Relaxed structures from a DFT study of an N dangling bond (backed by two Si) near the interface of Si2N2O on Si(001)

They can include metastable forms and reference structures, such as a clean host or a free molecule. Learned potentials proposed many of the starting structures, and made any amorphous part.

A reaction's end (H9N50O25Si161, charge +1), relaxed in r2SCAN:
245
Lattice="11.5491 0 0 0 11.5491 0 -0.0578 0.2343 28.0609" pbc="T T T"
O 7.355 7.468 0.106
N 11.324 0.23 0.171
N 3.5 3.332 0.362
Si 9.49 3.908 0.721
Si 6.537 11.48 0.677
Si 1.381 0.33 0.897
Si 5.101 3.698 0.922
Si 5.893 7.627 0.872
Si 1.362 7.766 0.914
Si 9.699 0.095 0.988
Si 10.476 7.805 0.993
Si 2.074 4.02 1.146
Si 1.898 9.806 2.041
Si 5.815 1.809 2.104
Si 9.621 5.867 2.08
Si 5.963 9.642 2.102
Si 5.584 5.706 2.189
Si 9.524 2.06 2.251
Si 9.756 9.671 2.253
Si 1.67 2.083 2.415
Si 1.921 5.979 2.369
Si 7.644 5.812 3.447
Si 3.898 9.756 3.378
Si 3.807 1.916 3.484
Si 7.623 1.988 3.591
Si 11.471 5.774 3.6
Si 7.786 9.617 3.572
Si 0.092 9.747 3.617
Si 11.358 2.041 3.743
Si 3.825 5.927 3.692
Si 3.828 0.045 4.884
Si 3.832 3.879 4.869
Si 7.67 3.936 4.896
Si 7.682 7.702 4.913
Si 11.532 7.765 4.918
Si 3.866 7.896 4.915
Si 7.697 11.581 4.911
Si 11.51 0.075 5.013
Si 11.475 3.946 5.05
Si 5.742 3.937 6.248
Si 1.926 0.072 6.294
Si 5.756 0.061 6.255
Si 1.928 3.894 6.27
Si 9.54 3.936 6.337
Si 9.603 7.749 6.297
Si 1.924 7.786 6.271
Si 5.768 7.803 6.299
Si 9.577 11.596 6.334
Si 5.76 2.01 7.607
Si 1.939 5.828 7.61
Si 5.734 5.842 7.635
Si 1.923 1.997 7.651
Si 9.58 1.995 7.665
Si 9.586 5.841 7.689
Si 1.899 9.7 7.654
Si 5.762 9.725 7.662
Si 9.575 9.676 7.684
Si 3.848 2.023 8.994
Si 7.655 2.007 9.012
Si 11.529 2.002 8.994
Si 0.011 5.803 8.979
Si 3.823 5.82 9.012
Si 7.649 5.835 9.025
Si 3.83 9.716 9.019
Si 11.529 9.693 9.018
Si 7.657 9.723 9.053
Si 0.005 7.724 10.319
Si 3.826 7.756 10.331
Si -0.017 0.096 10.362
Si 3.839 0.127 10.366
Si 7.659 0.12 10.406
Si -0.005 3.902 10.394
Si 3.819 3.907 10.415
Si 7.661 3.904 10.41
Si 7.643 7.766 10.356
Si 9.613 7.731 11.632
Si 9.613 0.11 11.724
Si 1.914 0.167 11.72
Si 5.721 7.728 11.708
Si 1.918 7.762 11.691
Si 5.729 0.13 11.776
Si 1.894 3.901 11.811
Si 5.735 3.885 11.79
Si 9.612 3.896 11.758
Si 9.627 9.658 12.942
Si 1.906 9.744 12.951
Si 5.694 9.676 12.99
Si 5.747 5.818 13.115
Si 1.925 5.875 13.111
Si 9.576 5.862 13.053
Si 9.659 1.986 13.174
Si 1.895 2.001 13.257
Si 5.72 2.017 13.255
Si 7.673 9.561 14.205
Si 3.77 9.706 14.34
Si -0.001 9.833 14.275
Si 11.493 5.988 14.382
Si 7.737 1.948 14.524
Si 3.852 5.8 14.509
Si 7.681 5.78 14.467
Si -0.028 2.04 14.681
Si 3.79 1.996 14.709
Si 7.654 11.383 15.596
Si 3.76 7.804 15.713
Si 7.588 7.758 15.726
Si -0.015 7.998 15.654
Si 0.024 4.184 15.839
Si 7.821 3.896 15.905
Si 3.787 11.454 15.907
Si 11.445 11.501 15.937
Si 3.812 4.011 16.093
Si 9.562 8.241 16.898
Si 5.835 10.721 16.894
Si 5.622 8.21 17.049
Si 1.848 7.874 17.086
Si 5.9 3.685 17.234
Si 9.372 11.158 17.153
Si 9.762 4.4 17.309
Si 1.806 4.643 17.333
Si 1.826 11.114 17.261
O 9.29 1.037 17.999
N 1.674 6.309 18.036
N 1.902 9.45 17.982
N 9.108 9.608 18.058
N 6.085 2.217 18.28
H 10.09 3.384 18.328
Si 9.894 6.574 18.42
O 5.393 7.275 18.439
O 1.492 3.512 18.5
H 7.591 6.862 18.456
N 1.929 0.664 18.61
N 6.327 4.727 18.636
Si 6.154 0.513 18.731
N 8.29 7.139 19.147
Si 1.725 2.209 19.427
Si 5.465 5.973 19.445
Si 8.854 1.47 19.49
Si 6.648 3.284 19.519
Si 8.323 8.967 19.496
N 4.86 11.219 19.609
Si 3.314 0.346 19.715
Si 1.13 6.556 19.696
N 11.024 7.054 19.659
Si 1.658 9.462 19.686
N 7.51 0.471 19.871
O 6.815 9.386 19.925
N 3.373 2.053 19.967
N 8.243 3.024 19.981
N 4.082 5.142 20
H 7.991 6.706 20.027
O 0.074 9.665 20.025
N 2.102 7.917 20.346
O 10.128 1.169 20.442
N 2.521 10.629 20.608
Si 4.11 3.407 20.678
Si 10.862 8.417 20.735
N 1.326 5.316 20.799
O 6.285 6.481 20.824
Si 5.502 10.02 20.758
N 0.808 2.487 20.941
O 5.708 3.148 20.851
N 9.225 8.768 20.938
Si 2.985 5.471 21.263
N 4.73 8.585 21.425
Si 7.502 0.334 21.595
Si 10.848 2.061 21.598
Si 8.437 3.262 21.702
O 10.049 3.492 21.792
Si 1.331 3.896 21.8
Si 3.076 8.133 21.819
N 3.05 3.877 21.884
N 6.035 11.134 21.991
H 7.695 4.435 22.144
Si 5.905 7.448 22.118
O -0.025 8.203 22.195
Si 2.423 10.782 22.285
N 8.728 10.97 22.326
N 8.043 1.762 22.492
N 3.053 6.585 22.527
Si 8.684 9.29 22.499
O 3.619 0.191 22.695
N 7.169 8.472 22.746
O 1.075 11.424 22.844
N 2.6 9.265 22.994
Si 5.133 0.33 23.221
N 10.753 1.415 23.217
Si 9.143 0.707 23.417
N 5.167 2.042 23.379
N 0.801 4.255 23.443
H 6.049 2.531 23.458
N 5.38 6.383 23.464
H 6.806 8.78 23.65
Si 11.099 8.071 23.763
Si 0.815 1.082 23.899
O 7.943 6.061 23.861
N 10.53 6.495 23.935
N 9.731 9.12 23.921
N 2.2 2.123 23.961
Si 3.773 5.973 24.006
Si 3.873 2.605 24.31
N 3.492 4.314 24.444
Si 11.314 5.099 24.431
Si 6.525 5.96 24.616
Si 1.886 3.675 24.68
Si 2.197 9.363 24.654
Si 9.205 5.938 24.823
N 5.394 11.354 24.813
N 0.882 8.218 24.85
N 8.513 11.558 24.902
N 9.867 4.348 25.014
H 1.785 10.702 24.951
H 5.218 10.404 25.115
O 6.548 4.457 25.22
Si 9.201 10.031 25.292
N 3.21 6.789 25.415
O 0.565 0.711 25.458
O 3.457 9.3 25.744
O 6.431 7.105 25.776
N 0.671 5.531 25.875
Si 1.513 6.982 25.885
N 4.124 2.072 25.974
Si 5.41 0.965 26.078
N 6.855 1.946 26.14
O 8.069 9.184 26.108
O 8.914 6.68 26.24
N 9.787 1.734 26.315
N 1.628 3.236 26.342
O 10.412 10.488 26.283
Si 8.251 0.976 26.371
Si 9.755 3.429 26.446
Si 10.974 0.477 26.55
Si 6.869 3.614 26.6
Si 7.696 7.697 26.611
Si 3.551 7.948 26.661
Si 2.938 2.43 27.153
Si 0.792 4.417 27.266
N 8.363 3.877 27.364
N 1.989 7.673 27.397
O 5.443 11.643 27.46
O 5.773 4.234 27.573
H 10.017 8.183 27.641
N 10.781 3.979 27.694
O 4.72 8.026 27.736
O 2.405 1.008 27.791
N 8.138 0.283 28.004

A reaction's end (H9N50O25Si161, charge +1), relaxed in r2SCAN:
245
Lattice="11.5491 0 0 0 11.5491 0 -0.0578 0.2343 28.0609" pbc="T T T"
O 7.358 7.464 0.108
N 11.319 0.237 0.176
N 3.494 3.336 0.367
Si 9.482 3.914 0.724
Si 6.531 11.482 0.68
Si 1.375 0.333 0.903
Si 5.096 3.702 0.925
Si 5.896 7.628 0.876
Si 1.357 7.77 0.924
Si 9.693 0.1 0.995
Si 10.471 7.808 0.999
Si 2.069 4.024 1.153
Si 1.893 9.81 2.048
Si 5.809 1.811 2.106
Si 9.615 5.871 2.085
Si 5.961 9.643 2.105
Si 5.581 5.709 2.192
Si 9.518 2.065 2.255
Si 9.751 9.675 2.258
Si 1.664 2.086 2.42
Si 1.916 5.982 2.376
Si 3.895 9.757 3.382
Si 3.803 1.919 3.487
Si 7.638 5.814 3.452
Si 7.617 1.99 3.594
Si 11.466 5.775 3.605
Si 7.782 9.619 3.577
Si 0.087 9.749 3.623
Si 11.351 2.044 3.747
Si 3.822 5.929 3.696
Si 3.824 0.046 4.887
Si 3.828 3.881 4.872
Si 7.665 3.937 4.901
Si 7.676 7.704 4.918
Si 11.527 7.766 4.922
Si 3.861 7.898 4.919
Si 7.692 11.583 4.914
Si 11.505 0.077 5.016
Si 11.469 3.947 5.055
Si 1.921 0.073 6.297
Si 5.751 0.062 6.258
Si 1.923 3.895 6.274
Si 5.737 3.938 6.253
Si 9.534 3.936 6.341
Si 9.598 7.75 6.301
Si 1.919 7.786 6.274
Si 5.763 7.804 6.303
Si 9.572 11.597 6.338
Si 5.756 2.011 7.611
Si 1.934 5.828 7.614
Si 5.729 5.843 7.639
Si 1.919 1.997 7.655
Si 9.575 1.995 7.669
Si 9.58 5.841 7.692
Si 1.893 9.7 7.656
Si 5.756 9.726 7.665
Si 9.569 9.677 7.687
Si 3.844 2.023 8.998
Si 7.651 2.007 9.015
Si 11.525 2.001 8.997
Si 0.005 5.801 8.983
Si 3.817 5.819 9.016
Si 7.643 5.835 9.028
Si 3.823 9.715 9.02
Si 11.523 9.692 9.02
Si 7.651 9.722 9.056
Si -0.002 7.723 10.322
Si 3.82 7.756 10.333
Si 3.833 0.124 10.369
Si 7.653 0.12 10.409
Si 11.526 0.094 10.364
Si -0.01 3.9 10.397
Si 3.814 3.907 10.418
Si 7.657 3.903 10.411
Si 7.637 7.766 10.359
Si 9.606 7.731 11.635
Si 9.608 0.107 11.725
Si 1.908 0.165 11.723
Si 5.715 7.727 11.711
Si 1.911 7.761 11.693
Si 5.723 0.122 11.778
Si 1.889 3.9 11.814
Si 5.733 3.883 11.79
Si 9.607 3.894 11.761
Si 9.618 9.657 12.946
Si 1.905 9.743 12.954
Si 5.698 9.671 12.999
Si 5.745 5.816 13.115
Si 1.918 5.874 13.113
Si 9.567 5.861 13.055
Si 9.648 1.982 13.175
Si 1.885 1.998 13.259
Si 5.711 2.012 13.251
Si 7.673 9.539 14.221
Si 3.77 9.7 14.342
Si -0.006 9.836 14.272
Si 11.485 5.996 14.383
Si 7.722 1.928 14.519
Si 3.848 5.798 14.505
Si 7.674 5.78 14.472
Si 3.782 1.991 14.706
Si 11.509 2.037 14.685
Si 7.648 11.369 15.605
Si 3.797 7.797 15.712
Si -0.006 8.006 15.656
Si -0.015 4.19 15.836
Si 7.617 7.743 15.757
Si 7.779 3.876 15.887
Si 3.799 11.452 15.907
Si 11.435 11.497 15.941
Si 3.79 4.009 16.089
Si 9.592 8.26 16.925
Si 5.836 10.693 16.908
Si 1.873 7.881 17.057
Si 5.655 8.177 17.074
Si 5.872 3.67 17.235
Si 1.833 11.122 17.244
Si 9.362 11.144 17.169
Si 9.701 4.379 17.284
Si 1.771 4.637 17.319
O 9.287 1.028 18.009
N 1.646 6.322 18.033
N 1.945 9.451 17.961
N 9.103 9.607 18.069
N 6.072 2.196 18.272
H 10.056 3.379 18.31
Si 9.671 6.539 18.389
O 5.308 7.27 18.446
O 1.468 3.519 18.504
N 1.918 0.666 18.602
N 6.301 4.699 18.63
Si 6.14 0.497 18.737
N 8.239 7.167 19.098
Si 1.716 2.21 19.419
Si 5.488 5.976 19.433
Si 8.843 1.464 19.494
Si 6.638 3.266 19.508
Si 8.288 8.868 19.48
N 4.839 11.21 19.624
Si 3.295 0.341 19.716
Si 1.205 6.522 19.699
Si 1.676 9.431 19.651
N 10.956 6.857 19.829
N 7.492 0.48 19.881
H 7.843 6.681 19.898
O 6.81 9.389 19.946
O 0.053 9.513 19.879
N 3.361 2.051 19.962
N 8.238 3.024 19.973
N 4.098 5.134 20.015
N 2.113 7.899 20.343
O 10.121 1.174 20.45
H 10.695 6.143 20.522
N 2.464 10.623 20.599
Si 4.119 3.397 20.671
O 5.711 3.116 20.85
N 1.35 5.299 20.819
O 6.267 6.473 20.838
Si 10.827 8.428 20.776
Si 5.505 10.015 20.765
N 0.807 2.485 20.948
N 9.214 8.785 20.959
Si 3.019 5.454 21.29
N 4.723 8.586 21.442
Si 7.49 0.34 21.6
Si 10.839 2.075 21.6
Si 8.422 3.268 21.692
O 10.039 3.512 21.778
Si 1.361 3.868 21.821
Si 3.08 8.127 21.833
N 3.075 3.858 21.901
N 6.027 11.134 22.001
H 7.685 4.446 22.129
Si 5.903 7.446 22.122
O -0.013 8.238 22.207
Si 2.4 10.777 22.28
N 8.717 10.982 22.34
N 8.035 1.775 22.495
N 3.047 6.581 22.543
Si 8.666 9.303 22.51
O 3.604 11.735 22.67
N 7.158 8.477 22.762
O 1.057 11.423 22.85
N 2.585 9.262 22.996
Si 5.113 0.327 23.218
N 10.744 1.434 23.22
Si 9.131 0.722 23.422
N 5.154 2.038 23.384
N 0.806 4.256 23.447
H 6.04 2.522 23.451
N 5.376 6.382 23.474
H 6.783 8.79 23.66
Si 11.093 8.086 23.781
Si 0.803 1.088 23.902
O 7.943 6.058 23.857
N 10.533 6.499 23.913
N 9.723 9.128 23.931
N 2.192 2.125 23.965
Si 3.774 5.975 24.023
Si 3.868 2.607 24.317
Si 11.318 5.105 24.43
N 3.486 4.316 24.46
Si 6.527 5.959 24.618
Si 1.882 3.676 24.695
Si 2.195 9.37 24.661
Si 9.207 5.946 24.815
N 5.369 11.355 24.813
N 0.877 8.227 24.864
H 1.79 10.713 24.95
N 8.505 11.569 24.909
N 9.871 4.359 25.012
H 5.208 10.404 25.118
O 6.545 4.457 25.22
Si 9.191 10.043 25.301
N 3.208 6.795 25.425
O 0.554 0.713 25.459
O 6.437 7.103 25.778
O 3.452 9.304 25.751
N 0.671 5.535 25.875
Si 1.512 6.988 25.894
N 4.116 2.074 25.98
Si 5.401 0.965 26.08
N 6.846 1.949 26.146
O 8.059 9.194 26.114
O 8.925 6.699 26.226
N 9.781 1.744 26.32
O 10.402 10.496 26.292
Si 8.245 0.985 26.38
N 1.618 3.236 26.352
Si 9.75 3.44 26.447
Si 10.967 0.486 26.556
Si 6.861 3.618 26.603
Si 7.699 7.703 26.612
Si 3.549 7.954 26.671
Si 2.933 2.432 27.162
Si 0.786 4.422 27.273
N 8.357 3.888 27.362
N 1.987 7.677 27.406
O 5.441 11.641 27.46
O 5.765 4.238 27.574
H 10.016 8.186 27.646
N 10.773 3.992 27.696
O 4.723 8.032 27.737
O 2.401 1.009 27.796
N 8.134 0.289 28.009

A reaction's end (H9N50O25Si161, charge +1), relaxed in r2SCAN:
245
Lattice="11.5491 0 0 0 11.5491 0 -0.0578 0.2343 28.0609" pbc="T T T"
O 7.361 7.489 0.119
N 11.326 0.235 0.172
N 3.498 3.333 0.36
Si 9.492 3.91 0.726
Si 6.535 11.481 0.68
Si 1.383 0.332 0.898
Si 5.097 3.698 0.933
Si 5.89 7.633 0.88
Si 1.359 7.77 0.921
Si 9.7 0.096 0.991
Si 10.474 7.806 0.997
Si 2.073 4.022 1.147
Si 1.897 9.809 2.045
Si 5.814 1.807 2.109
Si 9.62 5.868 2.084
Si 5.96 9.645 2.107
Si 5.584 5.708 2.193
Si 9.524 2.061 2.253
Si 9.755 9.673 2.256
Si 1.671 2.084 2.416
Si 1.92 5.98 2.37
Si 3.896 9.757 3.383
Si 3.807 1.915 3.487
Si 7.644 5.811 3.45
Si 7.624 1.987 3.593
Si 11.472 5.772 3.601
Si 7.786 9.616 3.574
Si 0.091 9.746 3.62
Si 11.358 2.039 3.744
Si 3.825 5.927 3.695
Si 3.828 0.044 4.887
Si 3.833 3.878 4.87
Si 7.671 3.934 4.898
Si 7.682 7.701 4.915
Si 11.533 7.763 4.918
Si 3.866 7.895 4.917
Si 7.698 11.579 4.913
Si 11.511 0.073 5.014
Si 11.475 3.944 5.05
Si 5.743 3.934 6.25
Si 1.925 0.069 6.296
Si 5.757 0.058 6.256
Si 1.928 3.89 6.27
Si 9.541 3.932 6.338
Si 9.604 7.745 6.298
Si 1.924 7.782 6.272
Si 5.769 7.799 6.3
Si 9.578 11.592 6.336
Si 5.762 2.006 7.609
Si 1.94 5.823 7.609
Si 5.736 5.838 7.636
Si 1.923 1.994 7.651
Si 9.582 1.991 7.667
Si 9.587 5.836 7.689
Si 1.9 9.695 7.654
Si 5.763 9.721 7.663
Si 9.577 9.672 7.683
Si -0.018 1.996 8.995
Si 3.848 2.018 8.992
Si 7.658 2.002 9.012
Si 0.013 5.796 8.979
Si 3.823 5.813 9.011
Si 7.651 5.83 9.026
Si -0.018 9.685 9.017
Si 3.831 9.71 9.018
Si 7.659 9.716 9.053
Si 0.007 7.716 10.318
Si 3.827 7.749 10.329
Si -0.015 0.087 10.359
Si 3.839 0.121 10.363
Si 7.662 0.114 10.405
Si -0.002 3.896 10.395
Si 3.82 3.9 10.414
Si 7.664 3.898 10.41
Si 7.646 7.76 10.356
Si 9.617 7.721 11.632
Si 9.618 0.099 11.722
Si 1.915 0.157 11.719
Si 5.723 7.719 11.704
Si 1.919 7.754 11.69
Si 5.73 0.121 11.768
Si 1.897 3.894 11.812
Si 5.737 3.876 11.787
Si 9.615 3.889 11.758
Si 9.631 9.648 12.941
Si 1.909 9.735 12.951
Si 5.697 9.669 12.982
Si 5.752 5.809 13.111
Si 1.924 5.868 13.111
Si 9.579 5.854 13.055
Si 5.725 2.005 13.248
Si 9.665 1.975 13.169
Si 1.89 1.991 13.253
Si 7.671 9.533 14.195
Si 3.776 9.691 14.337
Si 0.004 9.82 14.276
Si 11.496 5.985 14.387
Si 7.742 1.929 14.514
Si 3.856 5.798 14.503
Si 7.681 5.767 14.466
Si -0.028 2.033 14.686
Si 3.791 1.977 14.695
Si 7.671 11.36 15.58
Si 7.607 7.741 15.728
Si 3.78 7.796 15.722
Si -0.017 7.991 15.663
Si 0.005 4.181 15.845
Si 7.838 3.874 15.893
Si 3.795 11.44 15.903
Si 11.443 11.489 15.937
Si 3.801 3.995 16.07
Si 9.561 8.222 16.905
Si 5.852 10.697 16.874
Si 5.661 8.201 17.045
Si 1.855 7.865 17.078
Si 5.896 3.641 17.179
Si 9.372 11.116 17.157
Si 9.748 4.411 17.323
Si 1.799 4.639 17.322
Si 1.829 11.105 17.253
O 9.284 1.009 17.99
N 1.694 6.3 18.032
N 1.909 9.445 17.981
N 9.103 9.59 18.058
N 6.07 2.184 18.252
H 10.091 3.352 18.298
O 1.51 3.51 18.502
Si 9.777 6.581 18.455
O 5.334 7.308 18.471
N 1.938 0.66 18.606
N 6.305 4.686 18.595
Si 6.159 0.482 18.709
N 8.266 7.15 19.109
Si 5.433 5.94 19.306
Si 1.733 2.204 19.421
Si 8.854 1.456 19.471
Si 6.635 3.247 19.477
Si 8.314 8.854 19.482
N 11.02 7.046 19.647
N 4.862 11.203 19.594
Si 3.318 0.334 19.707
Si 1.113 6.552 19.677
Si 1.658 9.453 19.681
N 7.497 0.481 19.869
N 3.381 2.042 19.974
N 8.233 3.019 19.95
N 4.104 5.15 20.001
H 8.011 6.688 19.971
O 6.827 9.368 19.967
O 0.082 9.655 20.034
N 2.113 7.906 20.339
O 10.123 1.179 20.438
N 2.53 10.619 20.606
Si 4.112 3.398 20.675
Si 10.852 8.4 20.728
Si 5.518 10.025 20.743
O 5.721 3.171 20.839
N 1.336 5.316 20.789
N 0.813 2.49 20.939
O 6.295 6.416 20.933
N 9.23 8.788 20.956
Si 2.987 5.481 21.25
H 6.649 5.599 21.345
N 4.741 8.573 21.427
Si 7.491 0.344 21.588
Si 10.85 2.069 21.588
Si 8.438 3.251 21.66
O 10.04 3.502 21.773
Si 1.337 3.902 21.793
Si 3.062 8.13 21.81
N 3.06 3.887 21.876
N 6.026 11.138 21.987
H 7.702 4.447 22.095
O -0.013 8.193 22.191
Si 5.873 7.553 22.252
Si 2.418 10.783 22.28
N 8.722 10.999 22.328
N 8.028 1.785 22.487
N 3.067 6.584 22.524
Si 8.706 9.321 22.492
O 3.61 0.193 22.704
N 7.189 8.496 22.822
O 1.068 11.424 22.839
N 2.608 9.265 22.991
Si 5.126 0.331 23.219
N 10.749 1.432 23.21
Si 9.136 0.73 23.416
N 5.16 2.046 23.37
N 0.802 4.266 23.436
H 6.049 2.517 23.482
N 5.378 6.407 23.506
Si 11.102 8.078 23.752
H 6.964 8.678 23.802
Si 0.809 1.086 23.892
O 7.928 6.048 23.875
N 10.521 6.504 23.936
N 9.744 9.142 23.916
N 2.194 2.129 23.954
Si 3.756 5.974 24.018
Si 3.867 2.603 24.309
N 3.49 4.316 24.442
Si 11.313 5.107 24.427
Si 1.881 3.679 24.678
Si 6.523 5.961 24.659
Si 2.2 9.365 24.652
Si 9.205 5.941 24.828
N 0.883 8.222 24.846
N 5.399 11.36 24.811
H 1.791 10.706 24.943
N 8.515 11.572 24.901
N 9.868 4.353 25.012
H 5.251 10.405 25.109
O 6.528 4.455 25.235
Si 9.21 10.046 25.287
N 3.204 6.792 25.422
O 0.56 0.715 25.45
O 3.459 9.3 25.743
O 6.439 7.119 25.798
N 0.668 5.536 25.872
Si 1.505 6.99 25.889
N 4.122 2.073 25.971
Si 5.408 0.965 26.08
N 6.853 1.948 26.145
O 8.076 9.188 26.096
O 8.913 6.682 26.244
N 9.788 1.741 26.318
N 1.627 3.241 26.339
O 10.413 10.497 26.287
Si 8.252 0.981 26.377
Si 9.755 3.435 26.448
Si 10.977 0.486 26.552
Si 6.866 3.611 26.615
Si 7.711 7.711 26.629
Si 3.546 7.953 26.669
Si 2.937 2.433 27.153
Si 0.792 4.422 27.266
N 8.363 3.883 27.365
N 1.983 7.681 27.4
O 5.443 11.643 27.461
O 5.774 4.235 27.586
H 10.017 8.186 27.644
N 10.78 3.987 27.693
O 4.719 8.025 27.738
O 2.403 1.011 27.787
N 8.138 0.284 28.005

A reaction's end (H9N50O25Si161, charge +1), relaxed in r2SCAN:
245
Lattice="11.5491 0 0 0 11.5491 0 -0.0578 0.2343 28.0609" pbc="T T T"
O 7.371 7.451 0.102
N 11.332 0.22 0.168
N 3.512 3.324 0.362
Si 9.499 3.896 0.714
Si 6.548 11.469 0.67
Si 1.386 0.323 0.898
Si 5.114 3.689 0.917
Si 5.913 7.618 0.874
Si 1.371 7.758 0.911
Si 9.705 0.087 0.983
Si 10.48 7.799 0.993
Si 2.085 4.012 1.146
Si 1.898 9.8 2.043
Si 5.818 1.8 2.104
Si 9.62 5.86 2.076
Si 5.97 9.636 2.101
Si 9.522 2.053 2.25
Si 5.588 5.699 2.188
Si 9.756 9.667 2.254
Si 1.67 2.078 2.416
Si 1.92 5.972 2.369
Si 3.899 9.754 3.378
Si 3.807 1.914 3.485
Si 7.641 5.807 3.452
Si 7.621 1.986 3.595
Si 11.466 5.773 3.599
Si 7.785 9.618 3.578
Si 0.089 9.747 3.619
Si 11.354 2.042 3.742
Si 3.826 5.925 3.691
Si 3.819 0.044 4.887
Si 3.822 3.879 4.872
Si 7.654 3.932 4.907
Si 7.671 7.703 4.916
Si 11.52 7.766 4.917
Si 3.857 7.895 4.915
Si 7.686 11.582 4.919
Si 11.499 0.076 5.014
Si 11.459 3.948 5.05
Si 1.912 0.077 6.296
Si 5.74 0.065 6.266
Si 1.911 3.902 6.269
Si 5.722 3.935 6.265
Si 9.526 3.938 6.343
Si 1.91 7.792 6.269
Si 5.754 7.807 6.304
Si 9.59 7.754 6.3
Si 9.565 11.601 6.341
Si 5.726 2.007 7.632
Si 1.915 5.837 7.609
Si 5.71 5.849 7.644
Si 1.895 2.006 7.65
Si 9.558 2 7.674
Si 9.565 5.847 7.692
Si 1.877 9.705 7.656
Si 5.739 9.729 7.673
Si 9.557 9.681 7.689
Si 3.797 2.028 9.016
Si 7.632 2.014 9.024
Si 11.507 2.012 9.002
Si -0.012 5.815 8.983
Si 3.791 5.836 9.017
Si 7.626 5.846 9.03
Si 3.8 9.724 9.028
Si 11.508 9.699 9.025
Si 7.636 9.731 9.06
Si 11.526 7.733 10.33
Si 3.785 7.769 10.346
Si 3.768 0.125 10.391
Si 7.63 0.127 10.418
Si 11.502 0.104 10.368
Si 3.775 3.929 10.42
Si 7.632 3.918 10.415
Si 11.518 3.917 10.398
Si 7.616 7.776 10.364
Si 9.584 7.745 11.643
Si 9.592 0.122 11.734
Si 1.877 7.77 11.719
Si 5.688 7.75 11.71
Si 1.843 0.135 11.78
Si 5.678 0.164 11.761
Si 1.856 3.922 11.828
Si 5.695 3.916 11.783
Si 9.586 3.916 11.76
Si 1.789 9.706 13.049
Si 5.615 9.718 12.963
Si 9.586 9.671 12.957
Si 5.709 5.843 13.119
Si 1.876 5.893 13.147
Si 9.546 5.879 13.065
Si 9.639 2.008 13.171
Si 5.679 2.053 13.24
Si 1.87 2.015 13.26
Si 7.597 9.65 14.148
Si 3.716 9.72 14.35
Si 11.438 6.013 14.432
Si 11.414 9.74 14.428
Si 7.701 2.009 14.492
Si 3.821 5.821 14.525
Si 7.648 5.829 14.468
Si 3.767 2.011 14.713
Si 11.505 2.048 14.678
Si 7.424 7.855 15.631
Si 7.609 11.461 15.561
Si 3.682 7.825 15.723
Si 0.048 4.187 15.843
Si 7.803 3.942 15.899
Si 11.296 7.895 15.904
Si 3.768 11.471 15.912
Si 11.429 11.537 15.953
Si 3.822 4.018 16.1
Si 5.819 10.743 16.89
Si 1.779 7.869 17.103
Si 5.551 8.228 17.054
Si 9.158 8.35 17.061
Si 9.346 11.324 17.108
Si 5.915 3.692 17.25
Si 9.776 4.395 17.289
Si 1.834 4.643 17.343
Si 1.816 11.121 17.274
O 9.259 1.191 17.966
N 1.895 9.453 17.986
N 9.049 9.847 18.032
N 1.728 6.297 18.055
N 6.11 2.22 18.284
H 10.114 3.414 18.338
O 5.392 7.282 18.426
O 1.502 3.51 18.502
N 8.615 7.478 18.529
N 1.946 0.668 18.62
N 6.376 4.718 18.637
Si 6.172 0.515 18.735
Si 9.824 6.341 18.765
Si 1.754 2.212 19.432
Si 5.58 6.006 19.441
Si 8.371 8.97 19.436
Si 8.869 1.501 19.496
Si 6.675 3.283 19.526
N 4.885 11.215 19.622
Si 3.34 0.345 19.721
Si 1.21 6.535 19.712
N 11.089 7 19.69
Si 1.671 9.456 19.691
N 7.537 0.486 19.867
O 6.86 9.377 19.909
N 3.406 2.06 19.959
N 8.267 3.042 20.015
N 4.19 5.16 20.043
O 0.076 9.627 20.014
H 9 5.206 20.141
O 10.161 1.185 20.421
H 8.761 5.881 20.423
N 2.135 7.918 20.354
N 2.531 10.627 20.604
Si 4.164 3.405 20.679
Si 10.88 8.385 20.743
Si 5.549 9.995 20.745
N 1.403 5.296 20.805
O 6.423 6.523 20.788
O 5.752 3.114 20.863
N 9.227 8.681 20.915
N 0.842 2.49 20.951
Si 3.062 5.462 21.28
N 4.772 8.561 21.414
Si 7.539 0.302 21.584
Si 10.878 2.06 21.597
Si 8.444 3.226 21.749
O 10.059 3.48 21.812
Si 1.394 3.884 21.813
Si 3.121 8.124 21.823
N 3.111 3.864 21.896
N 6.075 11.107 21.991
Si 5.97 7.432 22.092
H 7.698 4.382 22.223
O 0.004 8.195 22.199
Si 2.459 10.776 22.282
N 8.785 10.936 22.291
N 8.07 1.717 22.502
N 3.077 6.582 22.541
Si 8.715 9.257 22.479
O 3.656 0.195 22.666
N 7.198 8.469 22.752
O 1.111 11.409 22.852
N 2.649 9.262 22.997
Si 5.167 0.317 23.21
N 10.784 1.396 23.209
Si 9.182 0.666 23.404
N 5.203 2.028 23.388
N 0.84 4.248 23.445
N 5.419 6.357 23.438
H 6.083 2.516 23.481
H 6.811 8.819 23.63
Si 11.13 8.058 23.767
Si 0.844 1.07 23.9
O 7.979 6.047 23.856
N 10.561 6.481 23.934
N 9.758 9.1 23.914
N 2.227 2.114 23.961
Si 3.81 5.965 24.008
Si 3.902 2.594 24.31
Si 11.346 5.086 24.431
N 3.523 4.305 24.454
Si 6.556 5.942 24.6
Si 1.918 3.666 24.687
Si 2.229 9.355 24.653
Si 9.236 5.924 24.824
N 0.917 8.205 24.846
N 5.407 11.335 24.805
N 8.535 11.53 24.886
N 9.899 4.334 25.011
H 1.811 10.69 24.955
H 5.222 10.386 25.106
O 6.575 4.44 25.209
Si 9.223 10.006 25.285
N 3.244 6.779 25.421
O 0.586 0.7 25.458
O 3.484 9.291 25.749
O 6.453 7.082 25.766
N 0.697 5.521 25.878
Si 1.544 6.97 25.884
N 4.14 2.057 25.976
Si 5.424 0.947 26.07
N 6.871 1.927 26.127
O 8.091 9.163 26.103
O 8.937 6.662 26.24
N 9.801 1.715 26.301
N 1.644 3.223 26.343
O 10.433 10.47 26.276
Si 8.266 0.956 26.355
Si 9.774 3.41 26.441
Si 10.99 0.461 26.544
Si 6.885 3.595 26.59
Si 7.714 7.677 26.605
Si 3.575 7.94 26.665
Si 2.955 2.417 27.155
Si 0.807 4.404 27.266
N 8.379 3.86 27.353
N 2.011 7.664 27.399
O 5.456 11.628 27.454
O 5.79 4.212 27.566
H 10.02 8.183 27.642
N 10.795 3.962 27.693
O 4.744 8.022 27.737
O 2.417 0.999 27.797
N 8.15 0.27 27.993
